Relaxed surfaces of NaV2O5 (C2/m)

Miller indices refer to the conventional cell with roughly a = 15.8 Å, b = 3.6 Å, c = 9.9 Å, beta = 133.2°. A slab's termination, or an adsorbate's site, needn't be the most stable one. Unless it was free, the lattice is the bulk crystal's, which may come from another functional.

A (10-1) slab (12 Na, 60 O and 24 V atoms), relaxed in r2SCAN with the first 36 atoms held:
96
Lattice="7.2416 0 0 -0.0039 11.5203 0 0 0 29.3744" pbc="T T F"
O 3.616 6.073 12.122
O 7.237 6.073 12.122
O 1.806 10.979 12.331
O 5.426 10.979 12.331
V 3.615 7.499 12.857
V 7.236 7.499 12.857
O 1.805 8.094 12.893
O 5.425 8.094 12.893
O 1.806 3.118 12.95
O 5.427 3.118 12.95
V 3.616 2.71 13.441
V 7.237 2.71 13.441
O 3.618 1.314 14.25
O 7.239 1.314 14.25
O 3.615 7.083 14.611
O 7.236 7.083 14.611
Na 1.805 5.531 14.687
Na 5.426 5.531 14.687
Na 1.803 11.291 14.687
Na 5.424 11.291 14.687
O 3.616 3.979 14.764
O 7.237 3.979 14.764
O 3.613 9.748 15.125
O 7.233 9.748 15.125
V 3.615 8.352 15.933
V 7.235 8.352 15.933
O 1.804 7.944 16.424
O 5.425 7.944 16.424
O 1.806 2.968 16.481
O 5.426 2.968 16.481
V 3.616 3.563 16.518
V 7.237 3.563 16.518
O 1.805 0.083 17.043
O 5.425 0.083 17.043
O 3.615 4.989 17.252
O 7.235 4.989 17.252
O 5.797 2.383 6.677
O 1.122 3.17 7.311
O 3.349 1.466 7.605
V 4.82 2.387 7.924
O 7.2 8.944 7.921
O 3.732 8.97 7.942
O 3.776 3.821 8.186
V 2.245 2.778 8.339
V 1.702 8.724 8.47
V 5.38 8.792 8.556
O 1.805 7.274 9.176
O 5.476 1.72 9.435
O 5.408 7.376 9.358
O 1.718 1.607 9.619
Na 3.581 0.092 9.67
Na 3.693 5.715 9.725
Na 0.022 5.824 9.805
O 1.79 9.943 9.81
O 5.426 10.034 9.773
O 1.821 4.107 9.938
Na 7.172 0.242 9.982
O 5.558 4.363 10.335
V 1.794 2.831 11.044
V 5.453 2.901 11.013
O 0.002 2.328 11.522
O 3.614 2.414 11.483
O 0.03 8.942 11.536
O 3.592 8.947 11.538
V 1.819 9.549 11.587
V 5.436 9.545 11.619
V 1.795 1.517 17.756
V 5.412 1.513 17.787
O 3.639 2.115 17.836
O 7.201 2.12 17.838
O 3.617 8.648 17.891
O 7.229 8.734 17.853
V 5.437 8.231 18.331
V 1.778 8.161 18.361
O 1.673 6.699 19.04
O 5.41 6.955 19.436
Na 0.059 10.82 19.392
O 1.805 1.028 19.602
O 5.441 1.119 19.564
Na 7.209 5.238 19.57
Na 3.538 5.347 19.65
Na 3.65 10.97 19.705
O 5.513 9.455 19.755
O 1.755 9.342 19.939
O 1.823 3.686 20.016
O 5.426 3.788 20.198
V 1.851 2.27 20.818
V 5.528 2.338 20.905
V 4.986 8.284 21.036
O 3.455 7.241 21.188
O 3.499 2.092 21.433
O 0.031 2.118 21.454
V 2.41 8.675 21.451
O 3.882 9.596 21.769
O 6.109 7.892 22.063
O 1.434 8.679 22.697

A (51-2) slab (20 Na, 100 O and 40 V atoms), relaxed in r2SCAN with the first 50 atoms held:
160
Lattice="7.6226 0 0 0.9729 22.8864 0 0 0 26.6532" pbc="T T F"
O 2.604 10.997 11.282
O 6.901 22.44 11.282
O 2.01 2.931 11.672
O 6.308 14.374 11.672
V 4.113 11.004 11.825
V 8.41 22.447 11.825
O 2.123 7.583 12.117
Na 0.855 9.641 12.15
O 6.421 19.026 12.117
Na 5.153 21.085 12.15
O 2.912 0.256 12.183
O 7.21 11.7 12.183
V 5.22 8.279 12.475
V 1.896 19.722 12.475
O 3.025 4.908 12.628
O 7.323 16.352 12.628
O 6.729 8.286 13.018
O 3.404 19.729 13.018
O 7.406 3.387 13.136
O 4.081 14.83 13.136
O 7.462 0.704 13.35
V 1.558 3.807 13.319
Na 5.898 5.226 13.327
V 2.615 6.646 13.334
O 4.334 9.749 13.303
O 4.137 12.147 13.35
V 5.856 15.25 13.319
Na 2.573 16.669 13.327
V 6.912 18.089 13.334
O 1.009 21.192 13.303
O 4.39 7.065 13.518
O 1.065 18.509 13.518
O 5.066 2.167 13.635
O 1.741 13.61 13.635
O 1.148 5.544 14.025
O 5.446 16.987 14.025
V 6.575 2.174 14.178
V 3.25 13.617 14.178
Na 3.318 0.811 14.503
O 2.049 2.87 14.537
O 1.261 10.196 14.47
Na 7.615 12.254 14.503
O 6.347 14.313 14.537
O 5.559 21.639 14.47
V 4.358 10.892 14.828
V 1.033 22.335 14.828
O 2.162 7.521 14.981
O 6.46 18.965 14.981
O 5.867 10.899 15.372
O 2.542 22.342 15.372
O 3.635 14.327 6.416
O 7.517 2.834 6.777
O 0.874 13.945 7.4
O 4.502 2.678 7.477
Na 2.08 3.609 7.644
V 2.666 14.423 7.668
V 6.294 2.982 7.848
O 1.114 10.922 7.92
O 5.521 22.607 8.017
O 5.873 9.535 8.265
O 2.373 21.077 8.373
Na 3.414 10.702 8.508
V 0.859 12.72 8.596
O 2.931 15.797 8.638
V 4.405 1.322 8.719
O 5.971 6.845 8.74
O 2.751 12.974 8.703
O 2.398 18.36 8.653
Na 7.784 22.201 8.67
O 6.598 4.335 8.812
V 7.394 10.15 8.8
V 4.016 21.658 8.808
O 6.275 1.602 8.947
O 3.468 8.314 8.917
O 7.722 19.788 9.003
O 2.665 0.545 9.255
O 6.935 11.813 9.341
V 5.01 8.28 9.439
V 1.666 19.734 9.413
O 2.792 4.818 9.636
O 7.235 16.42 9.799
Na 1.731 7.095 9.91
O 7.95 9.124 9.935
Na 6.008 18.513 9.867
O 4.699 20.644 9.887
V 2.752 17.103 10.028
V 6.173 5.718 10.11
O 8.179 13.689 10.239
O 3.969 2.25 10.312
O 4.249 17.216 10.582
O 0.616 0.8 10.847
O 7.615 5.846 10.821
V 3.428 4.048 10.927
O 4.874 12.268 10.854
V 2.382 1.23 11.016
O 5.171 7.132 10.982
O 5.005 9.555 10.977
V 6.663 12.676 11.027
Na 3.081 13.86 10.96
V 7.772 15.48 10.971
O 1.872 18.582 10.957
O 1.668 20.966 10.982
Na 6.474 2.515 11.087
O 5.222 4.529 11.08
O 1.917 15.909 11.121
O 6.553 5.987 15.532
V 1.807 9.22 15.626
O 3.249 17.367 15.573
Na 1.997 19.38 15.566
V 6.089 20.666 15.637
O 6.803 0.93 15.671
O 6.598 3.314 15.696
V 0.699 6.416 15.682
Na 5.39 8.035 15.694
O 3.466 12.341 15.676
O 3.3 14.764 15.671
V 5.043 17.848 15.726
O 3.596 9.627 15.8
O 0.856 16.049 15.832
O 7.855 21.096 15.806
O 4.221 4.679 16.071
O 4.501 19.646 16.341
O 7.914 8.206 16.414
V 2.297 16.178 16.543
V 5.719 4.793 16.626
O 8.143 12.772 16.718
Na 6.739 14.801 16.744
O 3.771 1.252 16.766
Na 2.463 3.383 16.786
O 1.236 5.475 16.854
O 5.679 17.078 17.017
V 6.805 2.162 17.241
V 3.461 13.616 17.214
O 1.536 10.083 17.312
O 5.806 21.351 17.398
O 0.749 2.107 17.65
O 5.002 13.582 17.736
O 2.196 20.293 17.707
V 4.454 0.237 17.845
O 1.872 17.561 17.841
V 1.076 11.746 17.853
O 2.499 15.051 17.913
V 4.066 20.573 17.934
O 6.072 3.536 18
O 5.54 6.099 18.015
O 5.72 8.922 17.951
Na 1.659 22.582 17.983
V 7.611 9.176 18.057
Na 5.056 11.194 18.145
O 6.097 0.819 18.28
O 2.598 12.361 18.388
O 3.922 22.176 18.636
O 7.357 10.974 18.733
V 2.176 18.914 18.806
V 5.805 7.473 18.985
Na 6.39 18.287 19.009
O 3.968 19.218 19.176
O 7.597 7.951 19.253
O 0.953 19.062 19.876
O 4.835 7.569 20.237

A (20-1) slab (8 Na, 40 O and 16 V atoms, net moment 1.1 μB), relaxed in r2SCAN with the first 30 atoms held:
64
Lattice="7.2416 0 0 -1.8157 7.4032 0 0 0 30.3353" pbc="T T F"
O 0.001 2.504 12.162
O 3.621 2.504 12.162
O 1.809 5.166 12.362
O 5.43 5.166 12.362
V 0.002 0.95 12.562
V 3.623 0.95 12.562
O 1.812 0.481 12.93
O 5.433 0.481 12.93
Na -0.002 4.303 13.715
Na 3.619 4.303 13.715
O 0 0.722 14.5
O 3.62 0.722 14.5
V 1.81 0.253 14.868
V 5.431 0.253 14.868
O 1.807 3.441 15.068
O 5.428 3.441 15.068
O -0.004 6.103 15.268
O 3.616 6.103 15.268
O 1.81 1.109 16.455
O 5.431 1.109 16.455
V 1.809 2.936 16.599
V 5.43 2.936 16.599
O -0.001 2.958 17.238
O 3.62 2.958 17.238
Na 0 0 17.544
Na 3.621 0 17.544
O 1.806 4.445 17.85
O 5.427 4.445 17.85
V -0.004 4.467 18.488
V 3.616 4.467 18.488
O -0.003 4.587 7.508
O 3.62 4.591 7.509
O 0 2.345 8.894
O 3.619 2.346 8.891
V -0.002 4.002 8.974
V 3.619 4.003 8.973
Na 1.81 1.117 9.479
Na 5.43 1.122 9.484
O 1.809 4.234 9.625
O 5.429 4.231 9.626
O -0.003 5.689 10.31
O 3.62 5.69 10.311
V 1.809 5.676 10.833
V 5.43 5.675 10.833
O 0.003 0.107 10.972
O 3.623 0.107 10.97
O -0.007 6.288 18.694
O 3.614 6.289 18.693
O 0 3.91 20.023
O 3.621 3.911 20.024
O 1.812 1.115 20.238
O 5.432 1.115 20.24
V -0.003 6.925 20.444
V 3.617 6.925 20.444
O 1.807 6.283 20.744
O 5.429 6.284 20.743
Na 1.812 3.156 21.109
Na 5.433 3.156 21.108
O -0.041 6.719 22.518
O 3.58 6.717 22.519
V 1.727 6.051 22.589
V 5.348 6.052 22.588
O 5.418 4.489 22.949
O 1.795 4.489 22.95

A (311) slab (12 Na, 60 O and 24 V atoms), relaxed in r2SCAN with the first 47 atoms held:
96
Lattice="9.4642 0 0 -3.3263 9.9584 0 0 0 29.2589" pbc="T T F"
V -0.961 4.607 11.739
O 3.611 3.112 11.766
V -1.254 7.576 12.29
O 3.637 9.07 12.263
O 1.694 1.143 12.403
V 3.09 2.278 13.032
O -1.077 3.319 13.038
O -0.436 5.946 13.01
Na 6.326 2.119 13.104
O 2.421 6.193 13.07
Na 4.663 7.098 13.104
O -2.559 8.002 13.137
O 4.265 0.918 13.169
V 0.098 1.959 13.175
O 0.298 8.249 13.197
O 1.494 3.094 13.804
O 5.689 5.125 13.944
V 1.116 6.62 13.917
O 9.041 1.125 14.441
V 0.823 9.588 14.468
O 3.771 3.156 14.581
V 5.167 4.29 15.21
O 1 5.332 15.216
O 1.641 7.959 15.188
O 4.498 8.206 15.248
O 2.844 0.057 15.315
O 6.343 2.93 15.347
Na -1.061 4.131 15.281
Na -2.724 9.111 15.281
O 5.702 0.304 15.375
V 2.175 3.972 15.353
O 3.571 5.107 15.982
O -1.698 7.138 16.122
V 3.193 8.633 16.095
V 6.227 1.643 16.646
O 1.654 3.138 16.619
O 5.849 5.169 16.759
O 7.045 0.013 17.366
O 0.437 0.26 17.426
V 7.245 6.303 17.388
O 3.077 7.345 17.394
Na 2.68 1.165 17.459
O 4.922 2.07 17.493
O -1.044 4.943 17.525
V 4.252 5.985 17.531
Na 1.016 6.144 17.459
O 7.779 2.317 17.553
O 5.451 8.787 7.391
O 1.028 8.194 7.802
O 3.576 6.839 8.23
V 4.996 7.996 8.672
O 7.66 2.474 8.793
Na 0.361 2.867 8.846
V 2.207 7.764 8.847
O 6.203 6.695 8.858
Na -0.938 7.55 8.961
O 5.332 3.943 9.15
O 3.352 9.055 9.395
O 1.473 1.095 9.585
V 6.399 2.74 9.777
V 5.979 5.48 10.215
O 1.434 7.114 10.182
O 5.706 9.059 10.178
O 6.1 1.294 10.739
V 0.975 0.229 10.837
O 0.296 4.189 10.787
O 6.893 3.903 11.046
Na 2.542 5.184 10.991
O 4.715 6.034 11.049
O -1.82 6.203 11.03
O -1.143 8.846 10.975
V 4.141 9.878 10.955
Na 1.18 9.441 11.286
O 8.871 1.104 11.616
O 5.682 7.107 18.2
V 8.63 0.717 18.299
V -1.164 3.656 18.794
O 3.71 5.154 18.785
O -1.446 7.161 18.933
O 0.543 9.164 18.879
Na 2.858 8.615 19.393
O -0.283 2.098 19.534
O 2.629 2.372 19.562
Na 4.725 3.27 19.55
O 6.951 3.973 19.6
O 0.38 4.513 19.593
O 5.133 9.368 19.608
V 6.276 8.03 19.801
V -0.364 8.198 19.852
V 1.284 2.951 20.305
O -1.712 8.991 20.597
O 0.762 7.191 20.735
O 5.675 7.134 20.942
V 0.393 5.383 21.324
O 1.433 3.891 21.796
O -1.039 5.328 21.972

A (40-3) slab (16 Na, 80 O and 32 V atoms, net moment 0.2 μB), relaxed in r2SCAN with the first 50 atoms held:
128
Lattice="7.2416 0 0 -1.8196 17.7472 0 0 0 27.5975" pbc="T T F"
O -0.01 11.392 11.441
O 3.611 11.392 11.441
O 1.799 13.548 11.622
O 5.42 13.548 11.622
O 1.803 3.759 11.698
O 5.424 3.759 11.698
V -0.015 16.98 11.787
V 3.606 16.98 11.787
Na -0.007 2.289 12.202
Na 3.614 2.289 12.202
V 1.803 5.345 12.616
V 5.424 5.345 12.616
O 1.804 0.819 12.705
O 5.425 0.819 12.705
O -0.011 8.777 12.782
O 3.61 8.777 12.782
O 1.798 10.932 12.962
O 5.419 10.932 12.962
O -0.013 15.863 12.951
O 3.608 15.863 12.951
V -0.013 10.35 13.092
V 3.608 10.35 13.092
O -0.008 5.089 13.201
O 3.613 5.089 13.201
Na 1.796 14.502 13.799
Na 5.417 14.502 13.799
O 1.799 6.167 14.396
O 5.42 6.167 14.396
V 1.804 0.906 14.506
V 5.425 0.906 14.506
O -0.006 0.324 14.636
O 3.615 0.324 14.636
O -0.015 13.14 14.647
O 3.606 13.14 14.647
O 1.803 2.479 14.816
O 5.424 2.479 14.816
O -0.012 10.437 14.892
O 3.608 10.437 14.892
V -0.011 5.911 14.981
V 3.61 5.911 14.981
Na 1.798 8.967 15.396
Na 5.419 8.967 15.396
V -0.013 12.023 15.811
V 3.608 12.023 15.811
O -0.012 7.497 15.9
O 3.609 7.497 15.9
O 1.794 15.455 15.976
O 5.415 15.455 15.976
O -0.018 17.611 16.156
O 3.603 17.611 16.156
Na 1.803 0.799 7.761
O 1.821 4.649 8.034
O 5.444 4.67 8.037
O -0.028 10.333 8.009
O 3.595 10.327 8.008
V 0.021 5.33 8.205
V 3.651 5.327 8.204
O 1.802 17.422 8.185
O 5.409 17.416 8.183
O 0.013 6.898 8.474
O 3.611 6.893 8.479
V 1.853 10.336 8.631
V 5.471 10.336 8.63
O 1.783 14.82 8.668
O 5.431 14.816 8.67
Na -0.012 13.55 9.186
Na 3.606 13.6 9.253
V 1.809 16.316 9.366
V 5.404 16.313 9.367
O 1.789 2.162 9.546
O 1.815 11.87 9.46
O 5.431 11.869 9.461
O 5.44 2.171 9.581
O -0.006 4.401 9.826
O 3.61 4.381 9.817
O 5.445 9.248 9.822
O 1.824 9.251 9.824
V 1.799 3.731 9.864
V 5.426 3.723 9.873
O 3.606 16.203 10.008
O -0.014 16.272 9.979
Na 0.004 7.901 10.624
Na 3.626 7.902 10.625
O 1.799 17.189 11.229
O 5.413 17.187 11.229
V 1.795 11.969 11.336
V 5.417 11.969 11.336
O 1.804 6.463 11.459
O 5.423 6.464 11.459
O -0.012 4.792 16.138
O 3.61 4.792 16.139
V 1.797 17.034 16.261
V 5.418 17.034 16.262
O 1.801 11.816 16.368
O 5.415 11.814 16.368
Na 1.788 3.355 16.974
Na 5.407 3.354 16.972
O -0.014 12.731 17.618
O 3.608 12.8 17.59
V -0.007 7.525 17.734
V 3.607 7.533 17.725
O -0.032 2.005 17.773
O 3.588 2.007 17.775
O 1.797 6.855 17.772
O 5.423 6.875 17.781
O 3.593 9.085 18.017
O 0.002 9.093 18.051
O 1.782 17.134 18.137
O 5.399 17.133 18.137
V 1.81 12.691 18.231
V 5.405 12.687 18.232
Na 3.607 15.403 18.344
Na -0.016 15.453 18.411
O 1.783 14.187 18.927
O 5.431 14.183 18.93
V -0.061 0.92 18.967
V 3.562 0.92 18.967
O 1.778 4.358 19.124
O 5.422 4.363 19.118
V 1.77 5.926 19.393
V 5.382 5.929 19.393
O 1.804 11.587 19.414
O 5.412 11.581 19.413
O 1.82 0.923 19.589
O 5.439 0.929 19.589
O -0.03 6.607 19.563
O 3.589 6.586 19.561
Na -0.011 10.456 19.837

A (20-3) slab (16 Na, 80 O and 32 V atoms), relaxed in r2SCAN with the first 54 atoms held:
128
Lattice="7.2416 0 0 1.8079 18.1881 0 0 0 27.2878" pbc="T T F"
O 3.611 6.133 11.665
O 7.232 6.133 11.665
O 1.801 9.202 11.668
O 5.421 9.202 11.668
O 1.802 12.131 11.907
O 5.422 12.131 11.907
V 1.801 5.608 12.027
V 5.421 5.608 12.027
V 3.612 12.694 12.103
V 7.233 12.694 12.103
O 1.801 0.837 12.435
O 5.422 0.837 12.435
Na 3.612 2.441 12.432
Na 7.233 2.441 12.432
O 1.803 4.045 12.428
O 5.424 4.045 12.428
V 1.799 10.376 12.76
V 5.42 10.376 12.76
V 3.611 17.463 12.836
V 7.231 17.463 12.836
O 3.61 10.939 12.957
O 7.231 10.939 12.957
O 3.611 13.868 13.196
O 7.231 13.868 13.196
O 1.8 16.937 13.199
O 5.421 16.937 13.199
O 1.8 6.472 13.644
O 5.421 6.472 13.644
Na 3.61 7.987 13.99
Na 7.231 7.987 13.99
O 1.8 9.501 14.337
O 5.42 9.501 14.337
O 3.61 2.105 14.785
O 7.23 2.105 14.785
O 3.607 17.224 14.782
O 7.228 17.224 14.782
O 3.611 5.034 15.024
O 7.231 5.034 15.024
V 1.797 16.698 15.144
V 5.418 16.698 15.144
V 1.8 5.597 15.22
V 5.421 5.597 15.22
Na 3.608 13.532 15.549
Na 7.229 13.532 15.549
O 1.799 15.136 15.545
O 5.42 15.136 15.545
O 1.797 11.928 15.552
O 5.418 11.928 15.552
V 3.608 3.279 15.877
V 7.229 3.279 15.877
V 1.799 10.365 15.953
V 5.42 10.365 15.953
O 1.798 3.842 16.074
O 5.419 3.842 16.074
O 3.645 2.386 7.405
O 7.24 5.411 8.322
O 3.621 5.524 8.314
O 5.419 13.116 8.345
O 1.776 13.163 8.427
Na 1.91 4.073 8.526
Na 5.348 4.065 8.519
O 1.75 0.89 8.563
O 7.453 16.088 8.642
O 5.487 0.876 8.67
O 3.382 16.059 8.656
V 3.666 1.477 8.752
V 3.692 12.799 8.865
V 7.269 12.795 8.873
V 7.309 1.357 9.07
O 3.642 11.206 9.141
O 3.618 8.031 9.244
O 7.239 7.96 9.179
O 7.257 11.199 9.155
Na 1.801 9.519 9.373
Na 5.448 9.514 9.368
O 5.402 17.799 9.541
V 7.236 6.394 9.647
V 3.597 17.314 9.607
V 7.222 17.326 9.614
V 3.616 6.454 9.671
O 7.207 2.808 9.807
O 3.613 2.569 9.972
O 1.795 17.965 10.023
O 1.807 5.992 10.125
O 5.422 5.995 10.126
Na 1.799 15.01 10.33
O 7.207 13.546 10.448
O 3.666 13.545 10.455
O 3.655 16.57 11.243
O 7.182 16.566 11.242
Na 5.423 15.06 11.501
O 7.226 9.658 16.216
O 1.814 6.776 16.311
O 5.406 6.777 16.31
O 3.611 9.952 16.352
Na 1.794 0.862 16.595
O 1.788 17.555 16.734
O 5.42 17.554 16.738
O 3.554 2.429 17.535
O 7.244 2.433 17.535
Na 5.406 0.916 17.737
O 3.602 13.347 17.842
O 1.716 10.099 17.881
O 5.473 10.15 17.926
O 7.219 13.224 17.922
O 7.225 16.067 18.014
V 7.171 9.442 18.078
O 3.606 16.161 18.137
V 3.566 9.768 18.408
V 1.776 16.699 18.356
V 5.436 16.696 18.355
Na 5.329 6.535 18.603
Na 1.874 6.551 18.604
O 7.236 7.927 18.662
O 3.585 4.81 18.8
O 7.184 4.798 18.81
O 3.602 8.177 18.852
V 7.205 14.443 18.948
V 3.584 14.471 18.962
V 3.528 3.217 19.101
V 7.181 3.212 19.105
O 1.77 14.966 19.42
O 5.412 14.967 19.423
O 5.555 17.927 19.354
O 8.891 17.931 19.353
O 5.422 2.83 19.557
O 1.81 2.903 19.629
O 3.575 10.691 19.718

A (40-1) slab (12 Na, 60 O and 24 V atoms, net moment 1.3 μB), relaxed in r2SCAN with the first 38 atoms held:
96
Lattice="7.2416 0 0 -1.7983 15.6101 0 0 0 26.1437" pbc="T T F"
O 0.004 4.492 11.042
O 3.625 4.492 11.042
Na 0.007 9.159 11.256
Na 3.628 9.159 11.256
O 0.009 13.826 11.47
O 3.63 13.826 11.47
O 1.812 1.844 11.881
O 5.433 1.844 11.881
V 0.002 1.616 12.432
V 3.623 1.616 12.432
V 0.002 4.803 12.624
V 3.623 4.803 12.624
O 1.818 11.408 12.602
O 5.439 11.408 12.602
O 1.817 8.727 12.749
O 5.438 8.727 12.749
O 0.006 6.732 12.974
O 3.627 6.732 12.974
Na 1.82 13.738 13.072
Na 5.441 13.738 13.072
O 1.813 5.135 13.17
O 5.433 5.135 13.17
O 0.002 3.14 13.395
O 3.622 3.14 13.395
O 0.001 0.458 13.542
O 3.621 0.458 13.542
V 1.816 7.064 13.519
V 5.437 7.064 13.519
V 1.817 10.251 13.712
V 5.437 10.251 13.712
O 0.006 10.023 14.263
O 3.627 10.023 14.263
O 0.011 13.651 14.673
O 3.632 13.651 14.673
Na 1.812 2.708 14.888
Na 5.433 2.708 14.888
O 1.814 7.375 15.102
O 5.435 7.375 15.102
O 1.808 10.865 7.488
O 5.428 10.864 7.488
O -0.062 8.328 7.813
O 3.56 8.329 7.813
Na 1.822 15.013 7.89
Na 5.443 15.014 7.891
V 1.862 8.204 8.393
V 5.483 8.204 8.393
O 1.81 2.302 8.992
O 5.431 2.303 8.992
V 1.823 11.176 9.049
V 5.444 11.176 9.05
O 1.804 6.746 9.085
O 5.424 6.747 9.086
O 0.012 15.134 9.054
O 3.632 15.134 9.054
O 1.824 13.143 9.263
O 5.444 13.143 9.262
Na 1.815 4.532 9.648
Na 5.436 4.532 9.648
O 1.799 9.339 9.709
O 5.42 9.34 9.71
O 0.007 11.481 9.704
O 3.628 11.481 9.704
V 0.014 13.427 9.915
V 3.635 13.427 9.915
V 1.807 1.091 10.065
V 5.428 1.091 10.065
O -0.003 0.839 10.637
O 3.618 0.839 10.637
O 1.819 11 15.477
O 5.44 11 15.477
V 0.009 10.801 16.097
V 3.629 10.804 16.098
O 0.009 2.471 16.349
V 0.013 13.966 16.255
V 3.631 13.97 16.254
O 3.628 2.479 16.351
O 1.807 0.39 16.487
O 5.431 0.395 16.482
Na 0.003 7.338 16.552
Na 3.624 7.339 16.555
O 1.82 14.365 16.766
O 5.445 14.362 16.762
V -0.006 0.657 17.04
V 3.616 0.665 17.042
O 0.01 5.055 16.985
O 3.631 5.057 17.013
O 0.011 12.332 16.988
O 3.63 12.336 16.986
O 0.007 9.563 17.116
O 3.628 9.566 17.116
V -0.047 3.603 17.687
V 3.569 3.599 17.699
O 1.861 3.48 18.238
O 5.498 3.48 18.237
O 0.008 1.044 18.575
O 3.629 1.069 18.574

A (11-1) slab (16 Na, 80 O and 32 V atoms), relaxed in r2SCAN with the first 48 atoms held:
128
Lattice="10.4992 0 0 0.5016 11.5094 0 0 0 28.4094" pbc="T T F"
V 0.571 4.003 11.873
V 6.072 9.758 11.873
V 6.327 3.009 12.075
V 1.328 8.764 12.075
O 7.145 4.37 12.356
O 2.146 10.125 12.356
O 7.511 1.687 12.532
O 2.234 4.347 12.48
O 2.512 7.442 12.532
O 7.734 10.101 12.48
O 2.6 1.663 12.656
O 8.1 7.418 12.656
V 3.418 3.025 12.937
V 8.918 8.779 12.937
V 9.173 2.03 13.139
V 4.175 7.785 13.139
O 9.8 0.576 13.392
O 4.801 6.331 13.392
O 5.223 2.649 13.604
O 10.453 3.435 13.585
O 10.723 8.404 13.604
O 5.454 9.19 13.585
Na 1.497 0.167 14.205
Na 6.746 0.167 14.205
Na 1.747 5.922 14.205
Na 6.997 5.922 14.205
O 8.539 2.654 14.825
O 3.271 3.44 14.806
O 3.541 8.409 14.825
O 8.771 9.195 14.806
O 9.193 5.513 15.017
O 4.194 11.268 15.017
V 9.819 4.059 15.27
V 4.821 9.814 15.27
V 5.076 3.065 15.472
V 10.576 8.819 15.472
O 5.894 4.426 15.754
O 0.895 10.181 15.754
O 6.26 1.743 15.93
O 0.983 4.402 15.877
O 1.261 7.497 15.93
O 6.483 10.157 15.877
O 1.349 1.719 16.053
O 6.849 7.474 16.053
V 2.167 3.08 16.334
V 7.667 8.835 16.334
V 7.922 2.086 16.536
V 2.924 7.841 16.536
Na 4.708 11.492 7.608
O 6.836 10.953 7.821
Na 10.609 11.198 7.77
O 0.898 2.408 7.913
O 6.042 2.791 7.916
O 1.315 5.202 7.926
O 6.478 8.227 7.897
O 1.097 8.839 7.89
V 1.829 3.806 8.481
V 7.364 9.567 8.484
O 9.11 9.703 8.712
O 8.842 1.561 8.799
V 7.532 2.758 8.82
O 3.561 3.923 8.769
O 3.838 7.523 8.794
V 2.576 8.721 8.808
O 3.317 10.182 8.859
O 8.224 4.2 8.971
O 9.595 7.041 9.322
O 3.988 1.307 9.355
V 4.801 2.698 9.444
V 10.345 8.431 9.435
V 10.541 1.99 9.618
V 5.55 7.749 9.597
O 0.524 0.469 9.947
O 6.031 6.275 10.004
O 6.715 9.29 10.13
O 1.201 3.486 10.156
O 6.577 2.44 10.291
O 1.642 8.32 10.265
Na 3.652 5.545 10.721
Na 8.253 5.767 10.73
Na 2.719 0.077 10.859
Na 9.161 11.356 10.949
O 4.542 3.361 11.336
O 10.039 9.092 11.333
O 9.814 2.568 11.397
O 4.826 8.346 11.385
O 10.403 5.442 11.695
O 5.402 11.197 11.696
O 8.59 0.647 16.715
O 3.593 6.402 16.714
O 9.179 3.52 17.013
O 4.169 9.253 17.024
O 3.952 2.728 17.074
O 9.455 8.506 17.077
Na 10.333 6.244 17.461
Na 5.774 6.012 17.55
Na 0.241 0.324 17.68
Na 4.841 0.545 17.689
O 1.916 3.647 18.118
O 7.353 9.278 18.145
O 7.291 2.603 18.253
O 2.28 8.309 18.279
O 2.965 11.324 18.405
O 7.969 5.62 18.461
V 8.451 4.099 18.79
V 3.445 9.85 18.812
V 3.692 3.392 18.966
V 9.148 9.169 18.974
O 4.504 4.783 19.053
O 9.898 10.559 19.086
O 0.27 1.89 19.442
O 4.932 2.167 19.641
V 0.961 3.332 19.591
O 10.15 4.529 19.61
O 5.678 7.417 19.551
V 6.419 8.878 19.603
O 5.156 10.075 19.616
O 10.383 7.896 19.697
V 6.664 2.283 19.929
V 1.63 8.033 19.925
O 7.177 0.887 20.483
O 2.452 3.302 20.494
O 7.596 3.681 20.495
O 7.897 8.762 20.52
O 2.516 9.373 20.512
Na 8.884 6.401 20.638
O 2.158 6.647 20.588
Na 4.284 6.105 20.8
